Relaxed surfaces of CVMn7 (P4/mmm)

Miller indices refer to the conventional cell with roughly a = 2.9 Å, c = 12.6 Å. A slab's termination, or an adsorbate's site, needn't be the most stable one. Unless it was free, the lattice is the bulk crystal's, which may come from another functional.

A (001) slab (1 C, 7 Mn and 1 V atoms, net moment 2.8 μB), relaxed in r2SCAN with the first 3 atoms held:
9
Lattice="3.0036 0 0 0 3.0036 0 0 0 25.7789" pbc="T T F"
Mn 1.502 1.502 10.595
Mn 0 0 12.192
Mn 1.502 1.502 13.854
C 0 0 7.306
V 1.502 1.502 7.499
Mn 0 0 9.225
Mn 0 0 15.519
Mn 1.502 1.502 17.141
Mn 0 0 18.68

A (110) slab (5 C, 35 Mn and 5 V atoms, net moment 19 μB), relaxed in r2SCAN:
45
Lattice="4.2477 0 0 0 13.1472 0 0 0 23.0555" pbc="T T F"
C 2.124 0 7.233
Mn 2.124 1.928 7.204
Mn 2.124 11.219 7.204
Mn 0 3.349 7.269
Mn 2.124 4.956 7.265
Mn 0 6.574 7.293
Mn 2.124 8.192 7.265
Mn 0 9.799 7.269
V 0 0 7.491
Mn 2.124 3.346 9.332
Mn 0 4.94 9.348
Mn 0 8.208 9.348
Mn 2.124 9.801 9.332
C 0 0 9.43
V 2.124 0 9.447
Mn 0 1.978 9.447
Mn 2.124 6.574 9.372
Mn 0 11.169 9.447
V 0 0 11.528
C 2.124 0 11.528
Mn 2.124 1.95 11.528
Mn 0 3.387 11.528
Mn 2.124 4.924 11.528
Mn 0 6.574 11.528
Mn 2.124 8.223 11.528
Mn 0 9.76 11.528
Mn 2.124 11.197 11.528
C 0 0 13.625
V 2.124 0 13.609
Mn 0 1.978 13.608
Mn 0 11.169 13.608
Mn 2.124 3.346 13.723
Mn 0 4.94 13.707
Mn 2.124 6.574 13.684
Mn 0 8.208 13.707
Mn 2.124 9.801 13.723
V 0 0 15.564
C 2.124 0 15.823
Mn 0 3.349 15.786
Mn 2.124 4.956 15.791
Mn 0 6.574 15.763
Mn 2.124 8.192 15.791
Mn 0 9.799 15.786
Mn 2.124 1.928 15.851
Mn 2.124 11.219 15.851

A (111) slab (10 C, 70 Mn and 10 V atoms, net moment 19.4 μB), relaxed in r2SCAN with the first 32 atoms held:
90
Lattice="4.2477 0 0 0 26.6353 0 0 0 25.0435" pbc="T T F"
Mn 2.124 0.888 10.733
Mn 0 14.205 10.733
Mn 0 2.256 10.954
Mn 2.124 15.574 10.954
Mn 2.124 3.833 11.208
Mn 0 17.15 11.208
Mn 0 5.473 11.473
Mn 2.124 18.791 11.473
Mn 2.124 7.114 11.738
Mn 0 20.432 11.738
Mn 0 8.69 11.993
Mn 2.124 22.008 11.993
Mn 2.124 10.059 12.214
Mn 0 23.377 12.214
V 0 11.963 12.522
C 2.124 11.963 12.522
C 0 25.281 12.522
V 2.124 25.281 12.522
Mn 0 0.549 12.829
Mn 2.124 13.866 12.829
Mn 2.124 1.918 13.05
Mn 0 15.235 13.05
Mn 0 3.494 13.305
Mn 2.124 16.812 13.305
Mn 2.124 5.135 13.57
Mn 0 18.452 13.57
Mn 0 6.775 13.835
Mn 2.124 20.093 13.835
Mn 2.124 8.352 14.09
Mn 0 21.669 14.09
Mn 0 9.72 14.311
Mn 2.124 23.038 14.311
Mn 0 6.183 7.386
Mn 0 21.096 7.633
Mn 2.124 7.806 7.65
Mn 0 9.365 7.805
Mn 2.124 22.737 7.859
Mn 2.124 10.778 8.028
Mn 0 24.107 8.053
C 2.124 12.669 8.249
C 0 26 8.253
V 0 12.635 8.496
V 2.124 25.962 8.505
Mn 2.124 14.534 8.647
Mn 0 1.22 8.659
Mn 2.124 2.647 8.857
Mn 0 15.939 8.872
Mn 0 4.153 9.158
Mn 2.124 17.505 9.161
Mn 2.124 5.72 9.284
Mn 0 19.067 9.429
Mn 2.124 20.656 9.519
Mn 0 7.47 9.638
Mn 2.124 9.086 9.878
Mn 0 22.351 9.869
Mn 0 10.417 10.136
Mn 2.124 23.734 10.159
C 0 12.312 10.446
V 2.124 12.303 10.474
V 0 25.622 10.479
C 2.124 25.637 10.451
C 0 11.614 14.598
V 2.124 11.623 14.569
V 0 24.939 14.564
C 2.124 24.924 14.592
Mn 2.124 0.192 14.885
Mn 0 13.509 14.907
Mn 0 1.575 15.174
Mn 2.124 14.84 15.165
Mn 0 16.456 15.405
Mn 2.124 3.27 15.524
Mn 0 4.858 15.615
Mn 2.124 18.206 15.759
Mn 2.124 6.42 15.882
Mn 0 19.773 15.885
Mn 0 7.986 16.172
Mn 2.124 21.279 16.186
Mn 2.124 9.392 16.396
Mn 0 22.705 16.384
V 0 11.291 16.547
V 2.124 24.599 16.539
C 2.124 11.257 16.795
C 0 24.561 16.79
Mn 2.124 13.148 17.015
Mn 0 26.454 16.99
Mn 2.124 1.188 17.185
Mn 0 14.561 17.239
Mn 0 2.83 17.411
Mn 2.124 16.119 17.393
Mn 0 17.743 17.657
